Relaxed surfaces of LaCu5Si3 (Pnma)

Miller indices refer to the conventional cell with roughly a = 19.4 Å, b = 4.0 Å, c = 6.9 Å. A slab's termination, or an adsorbate's site, needn't be the most stable one. Unless it was free, the lattice is the bulk crystal's, which may come from another functional.

A (212) slab (100 Cu, 20 La and 60 Si atoms), relaxed in r2SCAN:
180
Lattice="10.4728 0 0 -4.3044 20.2987 0 0 0 28.222" pbc="T T F"
Si 7.527 4.488 7.943
Si -0.922 7.688 7.894
Si 3.156 0.963 8.034
Cu -0.78 5.385 7.971
La 6.044 1.936 8.393
La 2.233 6.923 8.433
Cu 7.312 9.103 8.405
Cu 0.317 9.486 8.385
Cu 7.557 6.727 8.512
Si 8.971 0.806 8.633
Cu 0.918 1.667 8.665
Cu 3.022 3.206 8.703
Cu 5.436 5.457 8.76
Si 0.883 4.051 8.927
Cu 9.103 3.122 9.049
Si 5.272 7.82 8.97
Cu 5.544 18.971 8.954
Cu -2.538 19.628 9.041
Si 2.136 10.585 9.316
Si 6.493 14.639 9.309
Cu -0.05 19.549 9.287
Cu -1.801 15.394 9.359
Cu 3.119 19.437 9.384
La 1.314 16.267 9.579
La 5.026 11.867 9.702
Cu 4.264 15.053 9.755
Si 4.128 17.309 9.775
Si -1.471 17.705 9.819
Si 7.974 10.826 9.904
Cu 1.93 12.915 9.944
Cu -0.105 11.332 10.045
Cu 6.626 16.96 10.01
Cu -1.508 8.602 10.061
Si -0.261 13.714 10.197
Si 4.567 3.948 10.314
Cu 7.021 4.48 10.326
Cu -2.553 13.102 10.368
Si 0.126 0.355 10.504
Cu 3.586 8.958 10.504
Cu 6.237 9.24 10.614
Cu 0.966 8.9 10.68
Si 6.822 6.881 10.804
Si 5.8 0.051 10.867
Cu 2.235 4.63 10.855
La -0.689 5.843 10.935
Cu 4.395 6.314 10.949
Cu 8.206 0.922 10.999
Cu 0.223 2.754 11.002
La 3.029 1.377 11.205
Si 2.113 7.027 11.482
Cu 2.466 18.252 11.494
Cu 4.897 18.922 11.479
Cu 5.955 2.407 11.61
Si 3.403 13.891 11.557
Cu -2.894 18.769 11.583
Si 8.409 3.177 11.67
Cu 5.802 14.612 11.666
Cu -0.13 18.552 11.734
Si -0.892 9.978 11.886
Cu 1.054 14.3 12.104
La -1.767 15.653 12.223
Si 4.801 10.163 12.293
Cu 7.249 10.66 12.341
Cu -0.969 12.496 12.297
Cu 3.606 16.189 12.319
Si 5.954 17.015 12.384
La 1.978 11.272 12.492
Cu 5.495 7.867 12.609
Cu 8.122 8.148 12.63
Si 1.119 16.596 12.632
Cu 3.872 4.003 12.653
Si 7.177 13.016 12.802
Cu 4.789 12.465 12.882
Si 1.499 3.4 12.959
Si 3.249 19.979 12.997
Cu 0.457 8.255 13.081
Cu 3.07 8.548 13.055
Cu 5.1 0.205 13.314
Si 3.807 6.276 13.336
La 6.705 5.142 13.36
La -0.08 0.748 13.521
Cu 7.486 1.991 13.545
Cu 1.319 5.737 13.477
Si -1.585 19.652 13.48
Cu -0.802 4.063 13.564
Cu 2.729 14.012 13.948
Si 5.145 2.478 13.988
Si -1.026 6.505 13.959
Cu 4.452 18.092 13.989
Cu 1.798 18.384 14.049
Si 0.379 13.243 14.234
Cu -0.578 17.636 14.172
Cu -3.231 17.927 14.233
Cu 2.795 1.709 14.274
Si 6.551 9.215 14.263
Cu 4.205 9.984 14.745
Cu 6.326 11.658 14.658
Cu -1.961 13.73 14.677
La 5.605 14.973 14.701
Si 2.805 16.368 14.741
Si 1.718 9.444 14.886
La -1.181 10.579 14.862
Cu 0.424 15.515 14.908
Cu 5.067 7.466 15.141
Cu 2.454 7.173 15.167
Si -2.029 16.04 15.225
Cu 0.735 3.256 15.34
Si 4.026 12.321 15.263
Si 8.821 2.704 15.42
Cu 7.876 7.572 15.592
Cu 0.03 7.853 15.613
Cu 1.653 11.718 15.569
Si 0.101 19.423 15.59
La 3.547 4.449 15.73
Si 5.739 19.004 15.838
Cu 6.493 3.225 15.925
Cu 8.748 5.061 15.881
Si 0.724 5.558 15.929
Cu -2.385 19.83 15.903
La 7.292 0.067 15.999
Cu 4.471 1.421 16.118
Si 6.417 5.742 16.336
Cu 1.351 17.468 16.488
Cu 10.195 1.108 16.556
Si 7.589 12.543 16.552
Cu -0.43 13.314 16.612
Cu 4.114 17.25 16.639
Si 2.122 1.83 16.665
Si 3.412 8.694 16.74
Cu 6.796 17.098 16.743
Cu -1.246 17.767 16.728
La 2.495 14.343 17.017
Cu 5.302 12.967 17.22
Cu -2.681 14.799 17.223
Cu 1.129 9.406 17.273
La 6.214 9.877 17.287
Si -1.297 8.84 17.418
Cu 3.29 11.09 17.367
Si -0.275 15.67 17.355
Cu 4.559 6.82 17.542
Cu -0.712 6.481 17.608
Cu 1.939 6.762 17.718
Si 5.398 15.365 17.718
Cu 8.078 2.618 17.854
Cu -1.496 11.241 17.896
Si 0.958 11.773 17.907
Si 5.786 2.006 18.025
Cu 5.629 4.388 18.177
Cu 7.033 7.119 18.161
Cu 5.067 19.059 18.212
Cu 3.595 2.805 18.278
Si 8.023 4.894 18.318
Si 2.691 18.314 18.403
Si -2.908 18.711 18.447
Cu 1.261 0.668 18.467
La 0.499 3.854 18.52
La -0.094 19.752 18.643
Cu -1.898 16.582 18.838
Cu 7.325 0.327 18.863
Si 9.505 1.082 18.913
Si 3.388 5.136 18.906
Cu 1.27 16.47 18.935
Cu 6.895 12.598 19.173
Cu 3.758 16.391 19.181
Si 0.252 7.9 19.252
Si 4.642 11.67 19.295
Cu 6.149 17.048 19.268
Cu 0.089 10.264 19.462
Cu 2.503 12.515 19.519
Cu 4.606 14.054 19.557
Si 7.027 14.915 19.589
Cu 8.44 8.994 19.71
Cu 5.208 6.235 19.837
Cu 8.685 6.617 19.817
La 3.292 8.797 19.789
La -0.52 13.785 19.829
Si 2.369 14.757 20.188
Si 6.446 8.033 20.327
Cu 6.305 10.336 20.251
Si -2.002 11.233 20.279

A (601) slab (80 Cu, 16 La and 48 Si atoms), relaxed in r2SCAN with the first 54 atoms held:
144
Lattice="4.0187 0 0 0 44.8144 0 0 0 27.9608" pbc="T T F"
La 3.014 5.436 11.812
Cu 3.014 44.76 11.867
Cu 1.005 22.063 12.038
Si 1.005 3.103 12.18
Cu 3.014 35.669 12.237
Si 3.014 18.655 12.36
Si 3.014 33.236 12.433
Cu 3.014 13.897 12.547
La 1.005 16.327 12.453
Cu 1.005 31.82 12.472
Si 1.005 12.481 12.586
La 3.014 29.39 12.566
Si 1.005 27.062 12.659
Cu 1.005 10.048 12.782
Si 3.014 42.614 12.839
Cu 3.014 23.654 12.981
Cu 1.005 0.957 13.152
La 1.005 40.281 13.207
Si 3.014 21.215 13.331
Cu 1.005 19.725 13.437
Si 1.005 36.511 13.377
Cu 1.005 34.132 13.455
Cu 3.014 37.868 13.453
Cu 3.014 2.607 13.644
Si 1.005 6.797 13.703
Cu 3.014 8.304 13.883
Cu 1.005 25.059 13.978
Cu 3.014 26.694 13.983
Cu 1.005 43.448 14.078
Si 3.014 0.141 14.258
Cu 1.005 4.331 14.316
Cu 1.005 13.885 14.508
Cu 3.014 17.621 14.506
Cu 3.014 32.027 14.524
Si 3.014 15.242 14.584
Si 1.005 30.537 14.63
Cu 3.014 5.981 14.809
La 3.014 11.471 14.754
Cu 1.005 28.098 14.98
Si 1.005 9.139 15.122
Cu 3.014 41.704 15.179
Si 3.014 24.69 15.302
La 1.005 22.363 15.395
Cu 1.005 37.855 15.414
Si 3.014 39.272 15.375
Si 1.005 18.516 15.528
Cu 3.014 19.933 15.488
La 3.014 35.425 15.508
Si 1.005 33.098 15.601
Cu 1.005 16.084 15.724
Si 3.014 3.835 15.781
Cu 3.014 29.689 15.923
La 1.005 1.502 16.148
Cu 1.005 6.992 16.094
Si 1.005 39.857 7.68
Cu 3.014 41.136 8.241
Cu 3.014 38.776 8.574
Cu 1.005 4.665 8.701
Cu 3.014 5.936 8.653
Si 1.005 18.493 8.8
Si 3.014 3.527 8.867
Cu 3.014 19.797 8.86
Cu 1.005 37.453 8.867
La 3.014 44.353 8.884
Si 1.005 42.013 9.132
Cu 1.005 2.391 9.349
Si 1.005 6.945 9.311
Si 3.014 12.777 9.414
La 1.005 10.464 9.52
Cu 1.005 16.176 9.508
Si 1.005 21.04 9.452
La 3.014 23.424 9.614
Cu 3.014 29.577 9.615
Si 3.014 27.134 9.652
Cu 3.014 8.014 9.837
Si 3.014 36.717 9.892
Cu 3.014 17.589 10.069
Cu 1.005 25.967 10.078
Cu 1.005 39.766 10.112
Cu 1.005 13.693 10.331
Si 3.014 15.087 10.322
Cu 1.005 28.344 10.31
Si 1.005 30.737 10.285
La 1.005 34.288 10.267
Cu 3.014 31.863 10.571
Cu 3.014 41.415 10.746
Si 1.005 0.661 10.798
Cu 3.014 2.303 10.998
Cu 3.014 20.753 11.036
Cu 1.005 19.132 11.079
Si 3.014 38.949 11.228
Cu 1.005 37.531 11.322
Cu 1.005 43.067 11.39
Cu 1.005 7.889 11.549
Cu 3.014 11.658 11.579
Si 3.014 9.347 11.672
Si 1.005 24.365 11.739
Cu 3.014 25.878 11.729
Cu 1.005 25.877 16.235
Si 3.014 27.388 16.222
Si 1.005 42.297 16.307
Cu 3.014 43.835 16.399
Cu 3.014 8.682 16.572
Cu 3.014 14.226 16.64
Cu 1.005 39.94 16.63
Si 1.005 12.803 16.728
Cu 1.005 31.001 16.924
Cu 3.014 32.631 16.889
Cu 1.005 4.636 16.957
Si 3.014 6.275 17.163
Cu 1.005 10.337 17.209
Cu 1.005 19.889 17.392
Cu 3.014 38.101 17.402
Si 1.005 36.662 17.535
La 3.014 17.464 17.691
Si 3.014 21.013 17.677
Cu 3.014 23.409 17.657
Cu 3.014 11.977 17.835
Cu 3.014 25.787 17.884
Cu 1.005 34.251 17.874
Si 1.005 15.035 18.062
Cu 1.005 43.717 18.092
Cu 1.005 22.175 18.344
Si 1.005 24.616 18.309
La 1.005 28.358 18.346
Si 3.014 30.746 18.523
La 3.014 41.299 18.506
Cu 3.014 4.533 18.602
Si 3.014 44.779 18.635
Cu 3.014 35.734 18.708
Si 3.014 9.73 18.834
Si 1.005 38.907 18.935
Si 1.005 3.396 19.079
La 1.005 7.393 19.079
Cu 3.014 14.296 19.092
Cu 1.005 32.055 19.058
Si 3.014 33.387 19.133
Cu 3.014 2.251 19.225
Cu 1.005 0.98 19.286
Cu 1.005 12.975 19.38
Cu 1.005 10.615 19.708
Cu 3.014 38.088 19.838
Cu 1.005 36.667 19.879
Si 3.014 11.9 20.262

A (212) slab (100 Cu, 20 La and 60 Si atoms), relaxed in r2SCAN:
180
Lattice="10.4728 0 0 -4.3044 20.2987 0 0 0 28.3393" pbc="T T F"
Si 0.189 13.496 8.08
Cu 1.642 18.107 8.077
Cu 2.453 14.086 8.158
Si 6.496 9.359 8.254
Cu -2.132 13.405 8.335
La 5.672 14.814 8.424
La -1.198 10.635 8.516
Cu 4.683 17.834 8.495
Si 2.945 16.346 8.646
Cu 6.225 11.668 8.708
Cu 4.214 9.972 8.831
Si 1.715 9.603 8.881
Cu 0.579 15.732 8.92
Cu 2.398 7.377 8.999
Si 3.971 12.351 8.985
Cu 1.628 11.917 9.133
Si -1.814 15.562 9.073
Si 0.154 19.33 9.246
Si 8.879 2.71 9.283
Cu 0.58 3.489 9.301
Cu -0.022 7.949 9.348
Cu 5.184 7.685 9.367
Cu 7.797 7.793 9.475
Si 0.867 5.754 9.612
La 7.353 0.072 9.721
La 3.737 4.587 9.685
Cu 8.978 5.043 9.734
Si 6 19.189 9.793
Cu -2.102 19.977 9.893
Cu 4.297 1.23 10.006
Cu 6.882 3.633 10.123
Cu -1.223 17.628 10.141
Si 6.491 5.916 10.219
Cu 6.77 16.94 10.169
Si 2.155 2.025 10.259
Cu -0.113 1.209 10.362
Si 7.604 12.619 10.408
Cu -0.534 13.426 10.434
Cu 1.484 17.439 10.541
Si 3.394 8.638 10.673
Cu 4.178 17.143 10.726
Cu 5.271 12.94 10.926
La 2.522 14.309 11.047
Si -1.373 8.906 11.138
Cu 3.226 11.148 11.057
Cu 1.064 9.275 11.226
Si -0.232 15.76 11.25
La 6.237 9.955 11.349
Cu -2.618 14.903 11.306
Cu -0.628 6.626 11.377
Si 0.885 11.701 11.5
Si 5.424 15.231 11.474
Si 5.826 2.061 11.58
Cu 2.015 6.802 11.637
Cu 8.311 2.493 11.674
Cu -1.459 11.227 11.708
Si -2.914 18.678 11.732
Cu 4.791 6.948 11.861
Cu 7.45 7.227 11.965
Si 8.123 4.912 12.086
Cu 5.115 19.236 12.106
Cu 3.475 2.667 12.21
La 0.564 3.881 12.216
Cu 5.67 4.405 12.244
Cu 1.497 0.759 12.301
Si 2.785 18.419 12.259
La -0.017 19.651 12.384
Si 3.356 5.131 12.723
Cu 6.938 12.724 12.814
Cu -1.701 16.839 12.833
Cu 6.132 17.072 12.789
Cu 7.221 0.477 12.943
Si 9.679 1.165 12.962
Si 4.596 11.894 13.022
Cu 3.741 16.28 12.995
Si 0.348 7.937 13.126
Cu 1.15 16.599 13.103
Cu 2.248 12.297 13.391
Cu 0.109 10.39 13.471
La -0.571 13.646 13.561
Si 7.121 15.069 13.629
Si 6.012 8.147 13.719
Cu 8.452 8.703 13.652
La 3.11 9.271 13.69
Cu 4.751 14.151 13.708
Cu 5.144 2.012 13.935
Cu 6.755 5.867 13.947
Cu -1.14 6.184 13.977
Si -2.209 11.064 14.081
Si 2.297 14.593 14.059
Si 2.785 1.387 14.258
Si 4.448 18.157 14.28
Cu 1.716 6.267 14.362
Cu 4.295 6.584 14.393
Cu 5.905 10.439 14.405
La 7.939 3.18 14.649
Si 5.037 4.304 14.62
Cu 1.994 18.598 14.632
Cu 2.598 3.748 14.688
Si -0.376 17.68 14.711
La -3.157 19.104 14.778
Cu 8.801 0.153 14.948
Cu 0.467 2.061 14.868
Si 0.229 4.514 15.213
Cu 5.594 16.15 15.236
Si 6.453 0.556 15.318
Cu 3.004 16.469 15.344
Si 1.37 11.285 15.377
Cu 3.829 11.973 15.396
Cu 0.612 15.677 15.55
Cu -2.027 15.911 15.506
Cu -0.194 20.026 15.525
Si 7.693 7.32 15.616
Cu -0.921 11.691 16.038
La 6.762 13.098 15.955
Cu 5.379 8.046 16.096
La 0.012 8.57 16.123
Cu 7.574 9.784 16.13
Si 3.959 14.33 16.08
Cu 1.63 13.514 16.234
Si 2.926 7.539 16.253
Cu 3.599 5.223 16.374
Cu 6.258 5.502 16.479
Cu 2.035 1.223 16.631
Si -0.814 14.071 16.607
Cu 9.034 5.649 16.703
Cu 2.738 9.957 16.666
Si 10.164 0.75 16.839
Si 5.223 10.39 16.76
Si 1.321 17.518 16.865
La 4.812 2.496 16.99
Cu 1.204 5.825 16.962
Cu -1.11 17.847 17.033
Cu -0.487 3.175 17.113
Si -3.496 16.99 17.089
Si 1.949 3.545 17.202
Cu 7.823 1.303 17.282
La 4.223 18.44 17.292
Cu 1.473 19.809 17.413
Cu 2.567 15.606 17.614
Si 7.656 3.813 17.667
Cu 5.261 15.31 17.798
Cu -3.194 19.323 17.906
Si -0.859 20.131 17.931
Cu 0.689 11.241 17.977
Si 4.558 6.535 18.12
Si -1.578 10.426 18.08
Cu 4.167 8.817 18.216
Cu -2.505 15.122 18.199
Cu -0.025 15.809 18.171
Cu 6.752 11.221 18.333
Cu -1.626 12.772 18.446
Si 0.745 13.56 18.547
Cu 2.071 7.407 18.605
La 3.696 12.379 18.618
Si -0.29 6.696 18.727
La 7.312 7.863 18.654
Cu 3.252 4.658 18.864
Cu 0.598 4.502 18.991
Cu 5.866 4.766 18.973
Cu -0.004 8.961 19.038
Si 2.17 9.741 19.057
Si 6.591 13.419 19.093
Cu 9.421 0.533 19.206
Cu 8.651 5.074 19.34
Si -1.914 17.188 19.267
Si 7.078 0.1 19.355
Cu 6.166 17.017 19.419
Cu 6.835 2.479 19.509
Si 9.334 2.847 19.458
Cu 4.824 0.783 19.632
Si 3.8 16.404 19.693
La 1.775 1.815 19.823
Cu 2.062 14.915 19.844
La 1.072 17.935 19.915
Cu -1.597 19.345 20.004
Si 4.553 3.091 20.085
Cu 4.292 18.663 20.181
Cu 5.103 14.642 20.262
Si -3.917 19.254 20.259

A (610) slab (100 Cu, 20 La and 60 Si atoms), relaxed in r2SCAN:
180
Lattice="6.7141 0 0 0 31.0948 0 0 0 29.044" pbc="T T F"
Cu 4.101 30.125 7.967
Si 0.207 10.32 8.613
Si 3.116 25.957 8.649
Si 2.678 5.438 8.658
Si 0.688 20.933 8.729
Cu 2.568 28.269 8.699
La 2.533 8.419 8.967
La 0.84 23.904 9.005
Si 4.563 10.786 9.055
Si 5.549 26.247 9.087
Cu 5.811 28.668 9.177
Cu 4.226 13.145 9.314
Cu 2.53 0.385 9.455
Cu 1.423 3.548 9.49
Cu 3.84 3.579 9.507
Cu 0.555 5.893 9.543
La 5.909 0.973 9.61
Cu 0.911 16.066 9.605
Cu 1.93 19.03 9.581
Cu 6.229 19.092 9.594
Cu 2.795 21.399 9.636
La 4.223 16.516 9.667
Cu 4.698 6.088 9.784
Cu 5.61 8.72 9.817
Cu 5.375 21.595 9.833
Cu 4.398 24.282 9.83
Si 2.152 14.126 9.927
Si 1.1 29.648 9.928
Cu 2.337 11.63 10.019
Si 6.274 14.232 9.978
Si 5.958 4.022 10.126
Cu 0.867 27.111 10.118
Si 4.107 19.537 10.197
Si 3.876 29.694 10.179
Cu 6.236 11.898 10.263
Cu 4.039 27.338 10.484
Si 2.629 2.131 10.964
Cu 0.767 9.877 10.96
Cu 2.552 25.422 11.016
Si 0.699 17.72 11.139
Si 0.415 7.497 11.171
Si 2.925 23.033 11.243
Si 4.379 7.704 11.54
Cu 4.253 10.22 11.463
Cu 5.829 25.707 11.532
Si 5.645 23.234 11.557
La 2.53 5.283 11.833
Cu 0.932 13.156 11.8
Cu 2.361 28.579 11.809
Cu 1.345 0.126 11.87
Cu 3.872 0.264 11.868
Cu 0.517 2.824 11.864
Cu 2.061 15.709 11.94
Cu 6.256 15.738 11.911
La 0.808 20.829 11.912
Cu 4.729 2.959 12.039
Cu 2.85 18.349 11.967
Cu 5.76 5.491 12.077
Cu 4.284 21.05 12.134
Cu 5.326 18.546 12.156
La 4.216 13.41 12.262
La 5.894 28.936 12.321
Cu 2.315 8.525 12.511
Si 2.188 11.039 12.45
Cu 0.984 24.048 12.576
Si 1.134 26.534 12.551
Si 5.964 0.94 12.733
Si 6.287 11.214 12.67
Si 4.176 16.47 12.773
Si 3.781 26.736 12.779
Cu 6.02 8.833 12.852
Cu 4.054 24.366 12.92
Cu 0.588 6.755 13.518
Cu 2.742 22.313 13.587
Si 2.712 30.109 13.619
Si 0.705 14.594 13.701
Si 0.436 4.29 13.767
Si 2.912 19.834 13.846
Cu 4.421 7.023 13.899
Cu 5.66 22.577 13.967
Si 4.489 4.539 14.073
Si 5.558 20.099 14.149
La 2.546 2.091 14.156
Cu 0.952 9.985 14.349
La 0.791 17.648 14.273
Cu 1.974 12.583 14.369
Cu 2.385 25.494 14.412
Cu 1.427 28.117 14.402
Cu 0.559 30.801 14.4
Cu 2.852 15.278 14.454
Cu 5.742 2.451 14.632
Cu 6.209 12.666 14.59
Cu 3.916 28.239 14.644
Cu 4.784 30.923 14.642
Cu 5.331 15.361 14.675
Cu 4.309 17.96 14.695
La 4.149 10.296 14.771
Si 2.201 7.846 14.895
La 5.903 25.853 14.888
Si 1.132 23.405 14.971
Cu 2.303 5.368 15.077
Cu 1.064 20.922 15.145
Si 6.269 8.111 15.198
Si 4.062 13.35 15.343
Si 3.793 23.655 15.277
Si 6.069 28.931 15.425
Cu 6.099 5.632 15.457
Cu 3.945 21.189 15.526
Cu 0.697 3.579 16.124
Cu 2.663 19.111 16.192
Si 0.424 1.209 16.265
Si 0.818 11.474 16.271
Si 2.607 27.004 16.311
Si 2.93 16.731 16.374
Si 4.491 1.411 16.493
Cu 4.341 3.896 16.468
Cu 5.672 19.419 16.534
Si 5.545 16.906 16.594
La 2.537 30.103 16.723
La 0.859 14.535 16.782
Cu 0.926 6.894 16.91
Cu 1.969 9.398 16.888
Cu 2.403 22.453 16.967
Cu 1.372 24.986 17.005
La 4.165 7.116 17.132
Cu 6.207 9.596 17.078
Cu 2.899 12.206 17.133
Cu 5.418 12.235 17.104
Cu 4.289 14.789 17.244
La 5.887 22.662 17.211
Cu 3.874 25.121 17.18
Cu 0.515 27.68 17.176
Cu 4.702 27.818 17.174
Cu 5.718 30.46 17.235
Cu 2.472 2.238 17.512
Si 2.288 4.711 17.487
Si 1.022 20.24 17.504
Cu 0.896 17.725 17.581
Si 6.282 4.911 17.802
Si 4.056 10.224 17.905
Si 3.772 20.447 17.873
Cu 5.909 2.523 18.028
Cu 4.124 18.067 18.084
Si 5.986 25.813 18.08
Cu 0.681 0.607 18.56
Si 0.75 8.408 18.847
Cu 2.879 16.047 18.781
Cu 4.225 0.834 18.926
Si 2.601 23.922 18.918
Si 0.519 29.346 18.865
Cu 5.694 16.314 19.025
Si 2.917 13.713 19.066
Si 5.509 13.818 19.117
Si 4.457 29.391 19.116
Cu 1.041 3.662 19.214
Cu 2.018 6.349 19.211
Cu 2.253 19.224 19.228
Cu 1.341 21.856 19.26
Cu 6.152 6.546 19.408
La 0.866 11.429 19.377
Cu 4.269 11.878 19.439
La 2.552 26.972 19.434
Cu 2.872 8.852 19.45
Cu 5.287 8.915 19.463
Cu 3.912 22.051 19.501
Cu 0.483 24.365 19.537
Cu 4.78 24.397 19.554
Cu 5.887 27.56 19.589
Cu 0.869 14.799 19.73
Cu 2.454 30.372 19.867
Si 2.192 1.697 19.957
La 4.197 4.04 20.039
Si 1.206 17.159 19.99
La 5.89 19.526 20.077
Si 4.045 7.012 20.315
Cu 5.925 30.77 20.345
Si 6.473 1.987 20.395
Si 3.564 17.624 20.431
Si 6.035 22.506 20.386
Cu 0.744 28.914 21.077

A (012) slab (80 Cu, 16 La and 48 Si atoms), relaxed in r2SCAN:
144
Lattice="10.4728 0 0 0 19.6338 0 0 0 27.79" pbc="T T F"
Si 0.099 1.534 7.865
Cu 10.349 3.851 8.037
La 2.967 2.653 8.082
Si 8.198 4.701 8.194
Cu 8.291 2.347 8.26
Si 5.772 1.525 8.448
Cu 6.089 3.787 8.648
Si 3.771 8.22 9.123
Cu 3.647 5.876 9.175
Cu 9.148 0.246 9.263
Si 1.485 5.045 9.276
La 6.681 7.146 9.276
Cu 6.752 19.26 9.304
Cu 1.214 0.262 9.513
Cu 1.521 7.417 9.542
Cu 9.695 5.899 9.552
Cu 4.294 0.133 9.691
Si 9.541 8.252 9.787
Si 7.445 1.692 10.373
Cu 7.6 4.17 10.513
Cu 2.366 9.57 10.469
Si 10.25 18.247 10.484
Si 5.169 4.758 10.605
Cu 10.446 10.246 10.633
Cu 9.882 15.891 10.607
La 2.538 16.842 10.604
Si 5.416 17.843 10.595
Cu 5.061 2.374 10.744
Si 7.651 15.24 10.724
La 10.385 2.806 10.819
Cu 4.854 9.552 10.772
Cu 7.92 17.626 10.758
Si 2.711 1.453 10.895
Cu 2.837 3.936 10.961
Cu 8.049 9.664 11.006
Cu 5.394 15.644 11.168
Cu 0.778 5.791 11.529
Si 0.716 8.205 11.658
Si 3.431 11.211 11.744
Cu 6.081 0.279 11.783
La 6.238 12.614 11.839
Cu 3.173 13.685 11.786
Si 0.943 14.424 11.786
Cu 8.776 0.094 11.89
La 3.62 7.013 12.044
Cu 8.774 7.458 12.041
Si 9.138 11.643 11.975
Cu 1.13 11.983 12.014
Si 8.982 5.128 12.11
Si 6.398 8.383 12.138
Cu 9.039 13.973 12.138
Cu 3.706 19.225 12.05
Cu 1.082 19.558 12.114
Cu 6.576 5.901 12.289
Cu 4.433 4.043 12.9
Si 4.428 1.691 13.034
Si 7.128 18.202 13.033
Cu 9.756 9.501 13.096
Cu 1.986 9.738 13.112
Cu 7.034 15.588 13.051
Cu 1.932 2.198 13.234
La 7.303 2.734 13.247
Si 2.024 4.58 13.208
Cu 7.387 10.198 13.338
Si 4.64 14.967 13.252
La 9.91 16.833 13.314
Cu 4.781 17.382 13.317
Cu 4.76 9.879 13.39
Si 2.315 17.911 13.449
Si 10.058 1.373 13.511
Cu 2.277 15.536 13.508
Cu 10.219 3.818 13.808
Cu 0.22 13.635 13.982
Cu 8.162 5.719 14.282
Si 8.124 8.094 14.341
Si 0.381 11.19 14.279
Cu 5.679 0.062 14.4
Cu 3.052 0.382 14.452
Si 5.799 5.151 14.538
La 0.529 7.016 14.476
Cu 5.658 7.566 14.473
La 3.136 12.55 14.543
Cu 8.507 12.015 14.556
Si 8.415 14.396 14.582
Cu 3.405 5.771 14.739
Cu 0.683 19.318 14.694
Cu 8.453 19.555 14.678
Si 3.312 8.385 14.757
Si 6.011 11.508 14.756
Cu 6.006 13.86 14.89
Cu 3.863 15.718 15.501
Cu 1.4 4.156 15.652
Cu 6.733 9.408 15.74
Cu 9.357 9.741 15.676
Si 1.457 14.945 15.68
La 6.819 16.83 15.746
Cu 1.665 17.275 15.749
Si 4.041 18.2 15.652
Si 1.302 1.826 15.815
Cu 9.309 2.166 15.776
Cu 1.663 9.911 15.9
Si 7.008 1.394 16.046
La 4.202 2.797 15.951
Cu 7.266 3.868 16.004
Si 9.496 4.607 16.004
Cu 4.358 10.095 16.007
Si 9.723 18.021 16.132
Cu 9.661 15.608 16.261
Cu 5.045 5.827 16.622
Cu 7.602 13.752 16.829
Cu 2.39 19.481 16.784
Si 7.728 11.27 16.895
Cu 2.519 7.809 17.032
Cu 5.378 12.191 17.046
La 0.054 12.622 16.971
Cu 5.585 19.369 17.018
Si 2.788 5.423 17.066
Cu 10.466 0.429 17.157
Cu 0.557 6.074 17.183
La 7.901 7.025 17.186
Si 5.023 8.026 17.195
Si 5.27 14.575 17.185
Si 0.189 8.43 17.306
Cu 2.839 13.986 17.278
Cu 8.073 19.387 17.321
Si 2.994 11.509 17.417
Si 0.898 18.069 18.003
Cu 6.145 9.949 18.099
Cu 0.744 15.716 18.238
Cu 8.918 17.234 18.248
Cu 9.225 10.079 18.277
Cu 3.687 9.444 18.486
Cu 1.291 10.063 18.527
Si 8.954 14.862 18.514
La 3.758 16.963 18.514
Cu 6.792 15.693 18.615
Si 6.668 18.037 18.667
Cu 4.35 13.604 19.142
Si 4.667 11.342 19.342
Cu 2.148 12.164 19.53
Si 2.241 14.518 19.596
La 7.472 12.47 19.708
Cu 0.09 13.668 19.753
Si 10.34 11.351 19.925
